Relaxed crystal structures

NaCeTe2 (I41/amd), relaxed in r2SCAN:
{"group": "I4_1/amd", "origin": 2, "cell": {"a": 6.403, "c": 13.202}, "sites": [["Na", "4a", 0, 0.75, 0.125], ["Ce", "4b", 0, 0.25, 0.375], ["Te", "8e", 0, 0.25, 0.1339]]}

CeIrAl4 (Cmcm), relaxed in r2SCAN:
{"group": "Cmcm", "cell": {"a": 4.21, "b": 15.992, "c": 6.727}, "sites": [["Ce", "4c", 0, 0.1164, 0.25], ["Ir", "4c", 0, 0.7761, 0.25], ["Al", "8f", 0, 0.3113, 0.0541], ["Al", "4c", 0, 0.9265, 0.25], ["Al", "4b", 0, 0.5, 0]]}

Li2Ce2MgIr2 (Cmmm), relaxed in r2SCAN:
{"group": "Cmmm", "cell": {"a": 3.972, "b": 21.539, "c": 3.704}, "sites": [["Mg", "2a", 0, 0, 0], ["Ce", "4i", 0, 0.176, 0], ["Ir", "4j", 0, 0.3007, 0.5], ["Li", "4j", 0, 0.4262, 0.5]]}

LiCeOsSi2 (P4/nmm), relaxed in r2SCAN:
{"group": "P4/nmm", "origin": 2, "cell": {"a": 4.205, "c": 10.194}, "sites": [["Os", "2a", 0.75, 0.25, 0], ["Li", "2b", 0.75, 0.25, 0.5], ["Si", "2c", 0.25, 0.25, 0.1128], ["Si", "2c", 0.25, 0.25, 0.3462], ["Ce", "2c", 0.25, 0.25, 0.7626]]}

Ce2MgOs (P4/mmm), relaxed in r2SCAN:
{"group": "P4/mmm", "cell": {"a": 3.224, "c": 9.354}, "sites": [["Os", "1a", 0, 0, 0], ["Mg", "1b", 0, 0, 0.5], ["Ce", "2h", 0.5, 0.5, 0.1981]]}

NaCeO2 (I41/amd), relaxed in r2SCAN:
{"group": "I4_1/amd", "origin": 2, "cell": {"a": 4.772, "c": 10.994}, "sites": [["Na", "4a", 0, 0.75, 0.125], ["Ce", "4b", 0, 0.25, 0.375], ["O", "8e", 0, 0.25, 0.1552]]}
